Relaxed surfaces of Be3CuS4 (I-42m)

Miller indices refer to the conventional cell with roughly a = 4.9 Å, c = 9.8 Å. A slab's termination, or an adsorbate's site, needn't be the most stable one. Unless it was free, the lattice is the bulk crystal's, which may come from another functional.

A (102) slab with H added as an adsorbate (18 Be, 6 Cu, 1 H and 24 S atoms, net moment 0.7 μB), relaxed in RPBE with the first 32 atoms held:
49
Lattice="4.96 0 0 0 14.2559 0 0 0 23.2411" pbc="T T F"
S 3.972 12.624 5.614
S 3.713 1.804 5.901
S 3.769 5.234 5.938
S 3.733 9.201 5.909
Cu 4.611 7.233 6.22
Be 4.71 0.096 6.352
Be 4.69 3.496 6.413
Be 4.719 10.92 6.359
Cu 2.678 12.6 7.503
S 1.368 3.618 7.615
Be 2.538 5.398 7.638
Be 2.532 9.031 7.641
Be 2.526 1.832 7.653
S 1.331 7.186 7.735
S 1.233 0.157 7.753
S 1.264 10.744 7.752
S 3.806 9.026 9.378
Be 0.041 0.119 9.515
S 3.673 1.803 9.474
Cu 0.024 3.691 9.485
S 3.646 5.569 9.479
Be 0.015 7.243 9.467
Be 0.046 10.807 9.495
S 3.817 12.583 9.538
S 1.337 0.173 11.203
Be 2.526 1.948 11.246
Be 2.521 12.636 11.226
Be 2.495 5.512 11.274
S 1.166 7.186 11.262
Cu 2.504 9.064 11.256
S 1.193 10.952 11.267
S 1.326 3.729 11.363
S 3.738 2.006 12.995
Be 4.92 3.764 12.974
S 3.817 5.566 12.994
S 3.707 12.598 12.997
Be 0.05 7.351 13.104
S 3.818 9.127 13.133
Be 0.026 10.913 13.088
Cu 0.212 0.134 13.243
Be 2.243 1.724 14.345
Be 2.177 9.236 14.347
Be 2.217 12.646 14.39
Cu 2.198 5.621 14.568
S 1.297 3.55 14.764
S 1.214 10.946 14.843
S 1.196 7.537 14.858
S 1.482 0.109 15.181
H 0.474 3.342 15.822

A (102) slab with OH added as an adsorbate (18 Be, 6 Cu, 1 H, 1 O and 24 S atoms), relaxed in RPBE with the first 32 atoms held:
50
Lattice="4.96 0 0 0 14.2559 0 0 0 23.2411" pbc="T T F"
S 3.972 12.624 5.614
S 3.713 1.804 5.901
S 3.769 5.234 5.938
S 3.733 9.201 5.909
Cu 4.611 7.233 6.22
Be 4.71 0.096 6.352
Be 4.69 3.496 6.413
Be 4.719 10.92 6.359
Cu 2.678 12.6 7.503
S 1.368 3.618 7.615
Be 2.538 5.398 7.638
Be 2.532 9.031 7.641
Be 2.526 1.832 7.653
S 1.331 7.186 7.735
S 1.233 0.157 7.753
S 1.264 10.744 7.752
S 3.806 9.026 9.378
Be 0.041 0.119 9.515
S 3.673 1.803 9.474
Cu 0.024 3.691 9.485
S 3.646 5.569 9.479
Be 0.015 7.243 9.467
Be 0.046 10.807 9.495
S 3.817 12.583 9.538
S 1.337 0.173 11.203
Be 2.526 1.948 11.246
Be 2.521 12.636 11.226
Be 2.495 5.512 11.274
S 1.166 7.186 11.262
Cu 2.504 9.064 11.256
S 1.193 10.952 11.267
S 1.326 3.729 11.363
S 3.723 2.045 13.003
S 3.793 5.577 12.981
S 3.746 12.6 13
Be 0.017 3.781 13.074
Be 0.044 7.333 13.086
S 3.835 9.115 13.129
Be 0.041 10.897 13.055
Cu 0.205 0.245 13.294
Be 2.205 2.124 14.328
Be 2.184 9.167 14.314
Cu 2.153 5.472 14.527
Be 2.485 12.358 14.557
S 1.241 7.456 14.811
S 1.194 10.861 14.843
S 1.011 3.603 14.929
S 1.263 0.589 15.271
O 2.562 13.444 15.737
H 3.404 13.938 15.773

A (102) slab with OH added as an adsorbate (18 Be, 6 Cu, 1 H, 1 O and 24 S atoms, net moment 0.7 μB), relaxed in RPBE with the first 32 atoms held:
50
Lattice="4.96 0 0 0 14.2559 0 0 0 23.2411" pbc="T T F"
S 3.972 12.624 5.614
S 3.713 1.804 5.901
S 3.769 5.234 5.938
S 3.733 9.201 5.909
Cu 4.611 7.233 6.22
Be 4.71 0.096 6.352
Be 4.69 3.496 6.413
Be 4.719 10.92 6.359
Cu 2.678 12.6 7.503
S 1.368 3.618 7.615
Be 2.538 5.398 7.638
Be 2.532 9.031 7.641
Be 2.526 1.832 7.653
S 1.331 7.186 7.735
S 1.233 0.157 7.753
S 1.264 10.744 7.752
S 3.806 9.026 9.378
Be 0.041 0.119 9.515
S 3.673 1.803 9.474
Cu 0.024 3.691 9.485
S 3.646 5.569 9.479
Be 0.015 7.243 9.467
Be 0.046 10.807 9.495
S 3.817 12.583 9.538
S 1.337 0.173 11.203
Be 2.526 1.948 11.246
Be 2.521 12.636 11.226
Be 2.495 5.512 11.274
S 1.166 7.186 11.262
Cu 2.504 9.064 11.256
S 1.193 10.952 11.267
S 1.326 3.729 11.363
S 3.752 2.002 12.969
Be 4.92 3.761 12.974
S 3.8 5.559 13.002
S 3.701 12.6 13.007
Be 0.046 7.344 13.107
S 3.819 9.125 13.137
Be 0.023 10.913 13.092
Cu 0.213 0.131 13.237
Be 2.264 1.738 14.303
Be 2.179 9.231 14.352
Be 2.207 12.653 14.399
Cu 2.181 5.559 14.596
S 1.268 3.523 14.722
S 1.217 7.513 14.844
S 1.213 10.947 14.848
S 1.49 0.144 15.184
O 0.288 3.248 16.086
H 0.378 2.287 16.273

A (102) slab with OH added as an adsorbate (18 Be, 6 Cu, 1 H, 1 O and 24 S atoms, net moment 0.3 μB), relaxed in RPBE with the first 32 atoms held:
50
Lattice="4.96 0 0 0 14.2559 0 0 0 23.2411" pbc="T T F"
S 3.972 12.624 5.614
S 3.713 1.804 5.901
S 3.769 5.234 5.938
S 3.733 9.201 5.909
Cu 4.611 7.233 6.22
Be 4.71 0.096 6.352
Be 4.69 3.496 6.413
Be 4.719 10.92 6.359
Cu 2.678 12.6 7.503
S 1.368 3.618 7.615
Be 2.538 5.398 7.638
Be 2.532 9.031 7.641
Be 2.526 1.832 7.653
S 1.331 7.186 7.735
S 1.233 0.157 7.753
S 1.264 10.744 7.752
S 3.806 9.026 9.378
Be 0.041 0.119 9.515
S 3.673 1.803 9.474
Cu 0.024 3.691 9.485
S 3.646 5.569 9.479
Be 0.015 7.243 9.467
Be 0.046 10.807 9.495
S 3.817 12.583 9.538
S 1.337 0.173 11.203
Be 2.526 1.948 11.246
Be 2.521 12.636 11.226
Be 2.495 5.512 11.274
S 1.166 7.186 11.262
Cu 2.504 9.064 11.256
S 1.193 10.952 11.267
S 1.326 3.729 11.363
S 3.724 1.996 12.997
S 3.821 5.483 13.013
Be 0.181 7.036 13.042
Be 0.24 11.326 13.018
S 3.644 12.605 13.014
Be 0.054 3.679 13.103
Cu 0.216 0.176 13.239
S 2.968 8.793 13.603
Be 2.222 1.884 14.414
O 0.792 10.819 14.363
Cu 2.107 5.481 14.514
S 1.474 7.616 14.586
Be 2.256 10.415 14.793
S 1.164 3.558 14.888
Be 2.826 12.88 14.945
S 1.512 0.152 15.138
H 0.125 11.011 15.109
S 3.301 11.387 16.168

A (102) slab (18 Be, 6 Cu and 24 S atoms), relaxed in RPBE with the first 32 atoms held:
48
Lattice="4.96 0 0 0 14.2559 0 0 0 23.2411" pbc="T T F"
S 3.972 12.624 5.614
S 3.713 1.804 5.901
S 3.769 5.234 5.938
S 3.733 9.201 5.909
Cu 4.611 7.233 6.22
Be 4.71 0.096 6.352
Be 4.69 3.496 6.413
Be 4.719 10.92 6.359
Cu 2.678 12.6 7.503
S 1.368 3.618 7.615
Be 2.538 5.398 7.638
Be 2.532 9.031 7.641
Be 2.526 1.832 7.653
S 1.331 7.186 7.735
S 1.233 0.157 7.753
S 1.264 10.744 7.752
S 3.806 9.026 9.378
Be 0.041 0.119 9.515
S 3.673 1.803 9.474
Cu 0.024 3.691 9.485
S 3.646 5.569 9.479
Be 0.015 7.243 9.467
Be 0.046 10.807 9.495
S 3.817 12.583 9.538
S 1.337 0.173 11.203
Be 2.526 1.948 11.246
Be 2.521 12.636 11.226
Be 2.495 5.512 11.274
S 1.166 7.186 11.262
Cu 2.504 9.064 11.256
S 1.193 10.952 11.267
S 1.326 3.729 11.363
S 3.744 2.01 12.987
S 3.81 5.571 13.009
S 3.712 12.599 12.989
Be 0.056 3.721 13.102
Be 0.059 7.356 13.1
S 3.848 9.138 13.124
Be 0.045 10.926 13.087
Cu 0.198 0.155 13.24
Be 2.211 9.261 14.324
Be 2.241 1.837 14.381
Be 2.229 12.66 14.389
Cu 2.129 5.522 14.527
S 1.254 3.553 14.836
S 1.292 7.522 14.8
S 1.231 10.951 14.838
S 1.493 0.133 15.127
